Relaxed point defects in GeSi3H2Cl2 (Pm)

Each is one defect in a periodic cell, named by the atoms that it adds and removes. Nearby atoms may have rearranged, and its site needn't be the most stable one. Unless it was free, the lattice is the bulk crystal's, which may come from another functional.

Cl in place of one Ge atom (Cl13Ge5H12Si18, charge +3), loosely relaxed in r2SCAN+rVV10:
48
Lattice="-6.7433 3.9007 -6.3599 -6.7655 3.9007 6.337 6.7544 7.8014 0.0115" pbc="T T T"
Cl -6.541 3.962 -4.996
Si -3.286 5.932 -4.605
Si -3.488 9.776 -4.57
Si -4.075 3.876 -3.874
Si -8.139 6.239 -3.816
Si -4.498 7.77 -3.787
Si -1.367 9.323 -3.772
Si -1.111 5.835 -3.71
Cl -4.66 3.906 -1.947
Cl -7.781 5.696 -1.91
Cl -1.103 9.802 -1.84
Cl -1.2 5.963 -1.665
Cl -4.507 7.749 -1.742
Cl 2.179 7.903 -1.634
Cl -7.822 9.586 -1.629
Cl -4.392 11.614 -1.62
Cl -1.225 1.977 -1.53
H -13.039 7.899 0.04
H -0.068 4.023 0.198
H -9.97 9.798 0.249
H -6.737 11.589 0.213
H 3.281 5.836 0.305
H -3.133 13.497 0.339
H -3.652 2.111 0.409
H -6.745 7.721 0.4
H -0.075 7.893 0.443
H -3.486 5.735 0.519
H -3.268 9.703 0.525
H 0.022 11.686 0.489
Ge 0.016 4.023 1.729
Ge -6.647 11.611 1.744
Si -3.282 13.511 1.819
Ge -6.718 7.773 1.941
Si 3.181 9.757 1.899
Si -3.42 5.828 2.008
Ge -0.053 7.828 1.984
Si -3.35 9.703 2.016
Ge -0.028 11.677 2.033
Si -7.875 5.863 2.745
Si -1.188 5.866 2.684
Si -4.482 7.786 2.738
Si 2.216 7.776 2.696
Si -4.453 11.663 2.663
Si -4.532 3.928 2.8
Si -1.161 9.751 2.823
Cl -4.523 7.778 4.802
Cl -4.508 3.821 4.884
Cl -1.11 9.781 4.89

Cl in place of one Ge atom (Cl13Ge5H12Si18, charge -1), loosely relaxed in r2SCAN+rVV10:
48
Lattice="-6.7433 3.9007 -6.3599 -6.7655 3.9007 6.337 6.7544 7.8014 0.0115" pbc="T T T"
Cl -6.704 4.01 -6.12
Si -3.368 5.824 -4.307
Ge -6.692 7.345 -4.318
Ge -0.053 8.162 -4.337
Si -3.411 9.771 -4.318
Si -1.108 6.014 -3.731
Si -7.49 4.972 -3.59
Si -4.437 7.775 -3.619
Si -4.743 4.062 -3.471
Si -1.237 10.216 -3.51
Cl -1.247 2.284 -1.775
Cl -1.003 5.921 -1.653
Cl -7.855 9.635 -1.676
Cl 2.324 7.799 -1.602
Cl -4.618 11.728 -1.577
Cl -7.735 5.469 -1.546
Cl -4.423 7.819 -1.534
Cl -1.236 9.812 -1.461
Cl -4.357 3.933 -1.398
H -0.435 0.882 -0.74
H 0.089 7.622 0.336
H -6.67 7.951 0.276
H -3.239 5.877 0.36
H -3.518 9.794 0.397
H 0.008 11.65 0.418
H 0.137 3.479 0.49
H -10.422 6.021 0.485
H 3.574 9.365 0.496
H -10.209 9.743 0.537
H -6.81 12.093 0.453
H 3.394 5.887 0.551
Si -3.328 5.779 1.841
Ge -6.724 7.914 1.815
Ge -0.031 7.639 1.872
Si -3.454 9.792 1.883
Si -10.304 6.032 1.973
Si 3.634 9.512 1.984
Ge 0.045 11.646 1.96
Si -7.968 5.942 2.449
Si -4.324 3.738 2.491
Si -1.206 9.656 2.536
Si -1.112 5.574 2.608
Si -4.462 7.756 2.581
Si 2.197 7.796 2.699
Si -4.518 11.792 2.654
Cl -4.18 3.818 4.567
Cl -1.287 9.527 4.609
Cl -4.507 7.696 4.66

Cl in place of one Ge atom (Cl13Ge5H12Si18, charge -3), loosely relaxed in r2SCAN+rVV10:
48
Lattice="-6.7433 3.9007 -6.3599 -6.7655 3.9007 6.337 6.7544 7.8014 0.0115" pbc="T T T"
Cl -0.125 11.518 -6.114
Si -3.492 5.814 -4.252
Ge -6.767 7.586 -4.274
Ge -0.136 8.071 -4.204
Si -3.198 9.799 -4.161
Si -1.206 5.954 -3.711
Si -7.455 5.194 -3.552
Si -4.458 7.871 -3.631
Si -4.961 4.026 -3.514
Si -0.985 10.215 -3.286
Cl -1.264 2.171 -1.829
Cl -7.84 9.823 -1.685
Cl -1.071 5.82 -1.622
Cl 2.396 7.764 -1.607
Cl -4.617 11.873 -1.61
Cl -7.695 5.63 -1.463
Cl -4.482 7.85 -1.519
Cl -4.502 3.945 -1.428
Cl -1.196 9.656 -1.204
H -6.793 8.035 0.25
H 0.242 7.566 0.273
H -3.696 9.877 0.322
H -6.613 4.002 0.39
H -3.235 5.912 0.36
H -3.017 1.764 0.536
H 0.097 3.739 0.529
H -3.793 13.844 0.502
H -10.287 9.733 0.587
H -6.917 12.069 0.58
H 3.67 5.899 0.705
Si -3.315 5.865 1.846
Ge 0.101 7.759 1.793
Ge -6.823 7.909 1.785
Si -3.481 9.839 1.79
Ge -6.685 3.99 1.93
Si -3.008 1.876 2.029
Si -10.385 6.072 1.975
Si -1.163 9.755 2.27
Si -8.062 5.949 2.414
Si -4.312 3.812 2.498
Si -4.517 7.816 2.496
Si -1.067 5.806 2.58
Si -4.545 11.791 2.64
Si 2.347 7.877 2.657
Cl -1.364 9.427 4.391
Cl -4.213 3.934 4.592
Cl -4.566 7.781 4.586
H -0.528 10.754 5.569

Cl in place of one Ge atom (Cl13Ge5H12Si18, charge +2, atomic moments summing to 0.4 μB), loosely relaxed in r2SCAN+rVV10:
48
Lattice="-6.7433 3.9007 -6.3599 -6.7655 3.9007 6.337 6.7544 7.8014 0.0115" pbc="T T T"
Cl -6.098 3.862 -5.626
Si -3.295 5.948 -4.56
Si -3.504 9.789 -4.417
Si -4.343 3.888 -4.173
Si -1.132 5.886 -3.667
Si -4.524 7.763 -3.719
Si -8.053 5.891 -3.599
Si -1.385 9.597 -3.5
Cl -5.235 3.873 -2.344
Cl -4.525 7.699 -1.666
Cl -7.83 9.701 -1.65
Cl -1.233 2.041 -1.567
Cl -7.992 5.792 -1.567
Cl -1.22 5.858 -1.613
Cl -10.824 7.794 -1.621
Cl 2.257 7.905 -1.561
Cl -4.596 11.72 -1.597
Cl -1.387 9.738 -1.48
H -12.05 7.749 -0.527
H -9.927 9.98 0.299
H -0.099 3.736 0.361
H -3.417 5.848 0.438
H -6.756 7.809 0.39
H -0.078 7.831 0.378
H 3.354 9.714 0.437
H -6.825 11.891 0.439
H -3.168 13.36 0.359
H -6.689 3.896 0.503
H 3.367 5.895 0.46
H -3.43 9.759 0.52
Si -3.296 13.541 1.831
Ge -0.044 3.822 1.897
Si -3.409 5.847 1.93
Ge -6.747 7.825 1.931
Ge -0.098 7.792 1.917
Si 3.284 9.688 1.924
Si -3.427 9.752 2.012
Ge -6.743 11.789 1.974
Ge -0.043 11.686 2.059
Si -4.496 3.888 2.61
Si -1.183 5.804 2.649
Si -7.895 5.889 2.709
Si -4.505 7.79 2.705
Si 2.134 7.803 2.701
Si -1.209 9.732 2.741
Si -4.493 11.725 2.722
Cl -4.543 7.746 4.77
Cl -1.192 9.696 4.809

Cl in place of one Ge atom (Cl13Ge5H12Si18, charge -2, atomic moments summing to 0.5 μB), loosely relaxed in r2SCAN+rVV10:
48
Lattice="-6.7433 3.9007 -6.3599 -6.7655 3.9007 6.337 6.7544 7.8014 0.0115" pbc="T T T"
Cl 0.039 11.664 -6.159
Si -3.43 5.825 -4.301
Ge -6.753 7.427 -4.292
Ge -0.094 8.083 -4.31
Si -3.343 9.773 -4.28
Si -1.155 5.956 -3.74
Si -4.474 7.817 -3.65
Si -7.405 4.949 -3.558
Si -4.834 4.067 -3.49
Si -1.159 10.153 -3.448
Cl -1.264 2.245 -1.779
Cl -1.023 5.862 -1.657
Cl -7.813 9.726 -1.698
Cl -4.452 7.817 -1.551
Cl 2.339 7.784 -1.611
Cl -4.616 11.776 -1.604
Cl -7.694 5.435 -1.496
Cl -4.417 3.936 -1.416
Cl -1.234 9.686 -1.387
H -0.474 0.818 -0.701
H 0.124 7.673 0.308
H -6.734 7.944 0.254
H -3.237 5.89 0.351
H -3.566 9.809 0.374
H 0.112 3.582 0.511
H -10.476 6.054 0.495
H 3.688 9.413 0.531
H -10.245 9.706 0.542
H 0.059 11.645 0.459
H -6.839 12.035 0.477
H 3.476 5.883 0.587
Si -3.308 5.806 1.835
Ge 0.024 7.711 1.845
Ge -6.771 7.879 1.793
Si -3.457 9.797 1.856
Si -3.012 1.753 2.011
Ge -6.678 3.874 1.991
Si -10.353 6.048 1.984
Si -8.01 5.912 2.43
Si -4.273 3.743 2.494
Si -4.488 7.761 2.542
Si -1.193 9.687 2.498
Si -1.071 5.676 2.575
Si -4.54 11.778 2.64
Si 2.268 7.835 2.665
Cl -4.102 3.859 4.576
Cl -4.56 7.703 4.625
Cl -1.36 9.467 4.566

Cl in place of one Si atom (Cl13Ge6H12Si17, charge +1), relaxed in r2SCAN+rVV10:
48
Lattice="-6.7433 3.9007 -6.3599 -6.7655 3.9007 6.337 6.7544 7.8014 0.0115" pbc="T T T"
H -0.099 11.651 -5.966
Cl -4.255 5.764 -4.643
Si -3.394 9.599 -4.526
Ge -0.237 11.631 -4.432
Si -4.762 7.839 -3.752
Si -4.76 3.783 -3.653
Si -8.04 5.82 -3.682
Si -1.203 9.596 -3.713
Cl -1.621 5.897 -2.478
Cl -4.556 7.664 -1.746
Cl -1.19 9.585 -1.651
Cl -4.438 11.542 -1.718
Cl -1.092 2.1 -1.639
Cl -4.598 4.041 -1.648
Cl -7.973 5.831 -1.622
Cl 2.274 7.878 -1.558
Cl -7.841 9.738 -1.589
H -6.352 7.369 0.223
H -6.301 12.209 0.245
H -0.189 3.924 0.344
H 3.355 5.662 0.348
H -0.104 7.715 0.347
H -3.419 1.984 0.426
H -6.766 3.941 0.375
H -10.19 5.94 0.459
H -3.375 5.887 0.517
H -3.398 9.798 0.491
H -8.746 9.942 0.935
Ge -6.587 7.738 1.697
Ge -6.514 11.841 1.725
Ge -6.794 3.943 1.918
Ge -0.251 3.899 1.882
Si -10.077 5.962 1.946
Ge -0.048 7.77 1.887
Si 3.262 9.719 1.926
Si -7.653 9.809 1.915
Si -3.422 5.861 2.012
Si -3.351 9.788 1.984
Si -7.85 5.965 2.634
Si 2.233 7.687 2.573
Si -4.542 3.897 2.694
Si -1.221 5.88 2.711
Si -4.461 7.84 2.711
Si -1.125 9.761 2.653
Si -4.375 11.79 2.717
Cl -1.108 9.747 4.723
Cl -4.543 3.871 4.766
Cl -4.605 7.857 4.774

Cl in place of one Si atom (Cl13Ge6H12Si17, charge +3), loosely relaxed in r2SCAN+rVV10:
48
Lattice="-6.7433 3.9007 -6.3599 -6.7655 3.9007 6.337 6.7544 7.8014 0.0115" pbc="T T T"
H -0.153 11.782 -5.899
Si -3.208 5.916 -4.644
Si -3.358 9.742 -4.485
Ge -0.355 11.772 -4.367
Cl -4.259 3.89 -3.941
Si -1.041 5.821 -3.761
Si -4.457 7.741 -3.8
Si -1.161 9.669 -3.656
Si -7.862 6.024 -3.519
Cl -4.414 7.598 -1.751
Cl -1.163 5.781 -1.717
Cl 2.31 8.103 -1.685
Cl -7.733 9.81 -1.666
Cl -1.339 9.603 -1.551
Cl -4.452 11.635 -1.625
Cl -7.921 6.054 -1.478
H -0.083 10.673 -0.834
Cl -5.848 3.672 -0.266
H -10.27 5.974 0.2
H -6.486 8.018 0.215
H -10.068 9.601 0.23
H -0.103 3.756 0.335
H 0.146 7.736 0.286
H -6.786 11.845 0.315
H 3.489 5.886 0.388
H -3.43 9.776 0.424
H -3.221 2.008 0.514
H -3.378 5.853 0.489
Si -10.037 5.811 1.653
Ge -6.577 7.886 1.744
Ge 0.084 7.805 1.823
Ge -6.712 11.724 1.849
Ge 0.02 3.943 1.857
Si -3.336 9.807 1.913
Si -3.322 1.942 2
Ge -6.623 3.896 2.01
Si -3.303 5.902 1.98
Si -7.798 5.966 2.357
Si -1.065 5.904 2.635
Si -1.096 9.723 2.563
Si -4.45 11.778 2.611
Si 2.304 7.786 2.676
Si -4.403 7.855 2.706
Si -4.344 3.952 2.788
Cl -7.844 5.844 4.419
Cl -1.018 9.789 4.625
Cl -4.455 3.954 4.836
Cl -4.516 7.905 4.758

Cl in place of one Si atom (Cl13Ge6H12Si17, charge -1), relaxed in r2SCAN+rVV10:
48
Lattice="-6.7433 3.9007 -6.3599 -6.7655 3.9007 6.337 6.7544 7.8014 0.0115" pbc="T T T"
H -3.896 5.583 -5.207
Ge -6.606 3.876 -4.77
Si -3.408 9.808 -4.285
Si -7.813 5.697 -3.771
Si -3.475 5.938 -3.829
Si -1.151 9.98 -3.671
Si -1.145 5.921 -3.581
Si -4.572 7.965 -3.414
Cl -4.112 4.516 -2.452
Cl -7.748 5.783 -1.677
Cl -8.033 9.813 -1.655
Cl -1.179 1.897 -1.597
Cl 2.246 8.079 -1.646
Cl -1.13 9.827 -1.573
Cl -4.587 11.88 -1.607
Cl -0.866 5.931 -1.516
Cl -4.672 8.164 -1.351
H -6.869 4.006 0.229
H -3.305 6.047 0.313
H -3.326 1.934 0.449
H -6.869 7.824 0.432
H 0.012 7.808 0.359
H -6.861 11.738 0.398
H 0.22 3.969 0.484
Cl -10.181 6.988 0.512
H 5.747 7.693 0.488
H -3.54 9.813 0.479
H -2.573 12.134 0.506
H 3.254 5.807 0.586
Si -3.018 13.086 1.563
Ge -6.699 3.89 1.753
Si -3.389 5.92 1.794
Si -3.31 1.967 1.942
Ge -0.035 7.822 1.899
Ge -6.899 11.821 1.941
Ge -0.028 3.881 2.007
Ge -6.837 7.832 1.972
Si -3.474 9.786 1.965
Si -4.454 3.939 2.443
Si -1.196 5.867 2.625
Si -4.529 7.807 2.642
Si -1.191 9.798 2.559
Si -4.608 11.749 2.632
Si -7.812 5.779 2.687
Si 2.226 7.892 2.674
Cl -4.751 4.247 4.465
Cl -1.149 9.854 4.632
Cl -4.485 7.797 4.72

Cl in place of one Si atom (Cl13Ge6H12Si17, charge -3), loosely relaxed in r2SCAN+rVV10:
48
Lattice="-6.7433 3.9007 -6.3599 -6.7655 3.9007 6.337 6.7544 7.8014 0.0115" pbc="T T T"
H -6.415 3.812 -5.742
Ge -6.467 7.811 -4.282
Si -3.217 9.678 -4.267
Ge -6.46 3.884 -4.193
Si -7.739 5.855 -3.711
Si -2.233 5.824 -3.62
Si -0.952 9.723 -3.577
Si -4.135 7.611 -3.455
Si -4.157 4.082 -3.34
Cl -7.948 9.803 -1.699
Cl -4.477 11.761 -1.682
Cl -1.628 5.783 -1.552
Cl -7.9 5.903 -1.62
Cl 2.357 7.746 -1.571
Cl -1.061 9.764 -1.471
Cl -4.45 7.988 -1.38
Cl -4.485 3.654 -1.267
H -10.33 9.28 -0.787
H -6.938 4.005 0.261
H 0.085 7.729 0.314
H 3.69 9.473 0.348
Cl -10.851 9.759 0.305
H -3.331 10.079 0.342
H -3.28 5.931 0.366
H -7.231 7.857 0.41
H 0.306 3.887 0.526
H 3.559 5.692 0.6
H -10.146 6.045 0.641
H -6.818 11.778 0.586
Si -3.211 1.882 1.8
Ge -6.768 3.947 1.788
Si -3.369 5.945 1.846
Si -3.408 9.848 1.808
Ge 0.056 7.785 1.855
Ge -7.08 8.114 1.944
Si -10.113 5.91 2.133
Ge -6.913 11.453 2.126
Si -4.416 3.867 2.298
Si -4.674 7.903 2.318
Si -1.152 9.758 2.503
Si -1.117 5.814 2.558
Si -7.821 5.923 2.644
Si 2.359 7.772 2.591
Si -4.559 11.743 2.661
Cl -4.465 3.604 4.401
Cl -4.622 8.067 4.422
Cl -1.123 9.738 4.594
Cl -7.632 5.774 4.737

Cl in place of one Si atom (Cl13Ge6H12Si17, charge +2, atomic moments summing to 0.5 μB), loosely relaxed in r2SCAN+rVV10:
48
Lattice="-6.7433 3.9007 -6.3599 -6.7655 3.9007 6.337 6.7544 7.8014 0.0115" pbc="T T T"
H -6.775 3.933 -5.85
Si -3.141 5.897 -4.57
Si -3.418 9.69 -4.477
Ge -0.179 11.733 -4.297
Si -0.957 5.877 -3.759
Si -4.502 7.693 -3.808
Si -1.222 9.728 -3.729
Cl -3.827 3.944 -3.599
Si -7.938 5.908 -3.566
Cl -1.068 5.78 -1.709
Cl -4.435 7.531 -1.75
Cl -7.785 9.802 -1.691
Cl -4.513 11.653 -1.657
Cl 2.358 8.162 -1.641
Cl -1.399 9.573 -1.59
Cl -7.968 6.024 -1.501
H -0.195 10.581 -0.891
Cl -5.914 3.573 -0.298
H -6.475 8.081 0.166
H -0.11 3.743 0.332
H -10.396 6.182 0.286
H 0.053 7.779 0.292
H -10.005 9.493 0.316
H -6.668 11.803 0.34
H 3.393 5.82 0.394
H -3.43 9.887 0.443
H -3.274 2.048 0.503
H -3.396 5.828 0.455
Si -10.018 5.901 1.692
Ge -6.565 7.915 1.69
Ge 0.043 7.792 1.833
Ge -0.032 3.845 1.868
Si -3.321 5.891 1.944
Si -3.353 9.868 1.934
Ge -6.689 11.789 1.881
Si -3.359 1.964 1.989
Ge -6.619 3.888 1.96
Si -7.753 5.958 2.255
Si -1.083 5.851 2.603
Si 2.285 7.787 2.634
Si -1.114 9.735 2.573
Si -4.397 7.87 2.655
Si -4.438 11.857 2.651
Si -4.372 3.945 2.757
Cl -7.804 5.825 4.325
Cl -1.045 9.807 4.634
Cl -4.515 7.881 4.713
Cl -4.515 3.996 4.807

Cl in place of one Si atom (Cl13Ge6H12Si17, charge -2, atomic moments summing to 0.5 μB), loosely relaxed in r2SCAN+rVV10:
48
Lattice="-6.7433 3.9007 -6.3599 -6.7655 3.9007 6.337 6.7544 7.8014 0.0115" pbc="T T T"
H -6.327 3.877 -5.792
Ge -6.426 7.809 -4.339
Si -3.217 9.761 -4.282
Ge -6.393 3.943 -4.244
Ge -0.265 7.612 -4.23
Si -7.71 5.876 -3.727
Si -0.956 9.816 -3.603
Si -2.123 5.827 -3.536
Si -4.088 7.682 -3.461
Si -4.082 4.036 -3.376
Cl -7.843 9.791 -1.729
Cl -4.498 11.786 -1.66
Cl -0.965 1.838 -1.602
Cl -7.854 5.918 -1.64
Cl 2.241 7.728 -1.581
Cl -1.531 5.791 -1.495
Cl -1.043 9.836 -1.506
Cl -4.427 7.971 -1.392
Cl -4.412 3.695 -1.31
H -10.166 9.262 -0.789
H 0.077 7.799 0.305
Cl -10.543 9.828 0.323
H -3.403 10.015 0.347
H -0.136 11.77 0.285
H -3.348 5.907 0.394
H -7.265 7.836 0.403
H 3.633 9.526 0.363
H 0.371 3.876 0.472
H 3.543 5.764 0.586
H -10.196 5.961 0.6
H -6.994 11.679 0.552
Si -3.205 1.905 1.825
Ge -6.767 3.905 1.805
Ge 0.044 7.816 1.846
Si -3.46 9.807 1.819
Si -3.387 5.92 1.878
Ge -7.125 8.002 1.945
Si -3.426 13.629 2.102
Si -4.426 3.857 2.375
Si -4.707 7.871 2.381
Si -1.081 5.821 2.533
Si -1.196 9.746 2.529
Si -7.894 5.831 2.647
Si 2.338 7.819 2.617
Si -4.652 11.669 2.664
Cl -4.484 3.643 4.473
Cl -4.686 8.048 4.469
Cl -1.183 9.74 4.614

One H vacancy (Cl24Ge12H23Si36, charge -1), relaxed in r2SCAN+rVV10:
95
Lattice="13.5088 0 0.0229 6.7544 11.7021 0.0115 6.7322 0 12.7084" pbc="T T T"
H 6.747 0.001 0.373
H 6.745 3.901 0.373
H 13.513 3.886 0.389
H 6.746 7.811 0.378
H 13.505 7.796 0.385
H 3.35 1.947 0.451
H 10.144 1.939 0.457
H 10.132 5.848 0.451
H 16.884 5.847 0.468
H 10.104 9.755 0.458
H 16.899 9.757 0.471
Ge 20.252 11.7 1.493
Si 3.325 1.908 1.943
Ge 13.48 3.842 1.934
Ge 6.745 3.899 1.918
Si 10.125 5.849 1.944
Ge 13.503 7.798 1.931
Ge 6.73 7.855 1.923
Ge 13.503 11.7 1.929
Si 10.179 1.937 1.95
Si 16.879 5.846 1.961
Si 10.081 9.791 1.951
Si 16.936 9.764 1.964
Si 12.435 1.809 2.638
Si 5.574 1.944 2.634
Si 9.039 3.878 2.64
Si 12.368 5.823 2.646
Si 5.615 5.874 2.636
Si 9.019 7.806 2.639
Si 12.33 9.75 2.643
Si 8.864 11.698 2.636
Si 15.769 3.889 2.655
Si 15.797 7.82 2.654
Si 19.193 9.884 2.652
Si 15.79 11.7 2.651
Cl 9.004 0.001 4.722
Cl 5.606 1.95 4.715
Cl 12.378 1.93 4.737
Cl 9.02 3.897 4.722
Cl 15.767 3.912 4.738
Cl 12.361 5.849 4.728
Cl 19.123 5.853 4.74
Cl 9.016 7.785 4.723
Cl 15.771 7.804 4.736
Cl 12.353 9.746 4.724
Cl 19.136 9.763 4.751
Cl 22.496 11.695 4.76
H 6.747 3.913 6.681
H 13.491 3.893 6.699
H 13.5 7.785 6.691
H 20.245 7.804 6.711
H 13.495 11.701 6.676
H 20.243 11.7 6.708
H 16.854 1.948 6.774
H 10.127 1.96 6.761
H 16.872 5.847 6.785
H 10.115 5.853 6.772
H 10.095 9.749 6.761
H 16.88 9.739 6.773
Ge 6.737 3.899 8.221
Ge 13.49 3.897 8.239
Ge 13.491 7.8 8.231
Ge 13.491 11.7 8.216
Ge 20.245 11.7 8.247
Si 10.113 1.948 8.25
Si 16.866 1.948 8.263
Si 10.112 5.849 8.261
Si 16.867 5.849 8.275
Ge 20.244 7.801 8.252
Si 10.111 9.75 8.25
Si 16.867 9.751 8.262
Si 12.345 1.945 8.979
Si 19.103 1.945 8.978
Si 9.013 3.896 8.974
Si 15.767 3.895 8.989
Si 12.349 5.849 8.976
Si 19.104 5.847 8.99
Si 15.766 7.801 8.986
Si 22.521 7.801 9
Si 12.348 9.75 8.966
Si 19.1 9.751 8.991
Si 15.764 11.699 8.978
Si 22.521 11.699 8.999
Cl 8.977 0 11.034
Cl 19.127 1.929 11.045
Cl 9.001 3.899 11.047
Cl 12.357 5.857 11.049
Cl 12.369 9.768 11.033
Cl 12.342 1.95 11.052
Cl 15.759 3.895 11.063
Cl 19.115 5.839 11.063
Cl 15.748 7.803 11.059
Cl 22.515 7.803 11.074
Cl 19.096 9.748 11.064
Cl 22.518 11.7 11.072
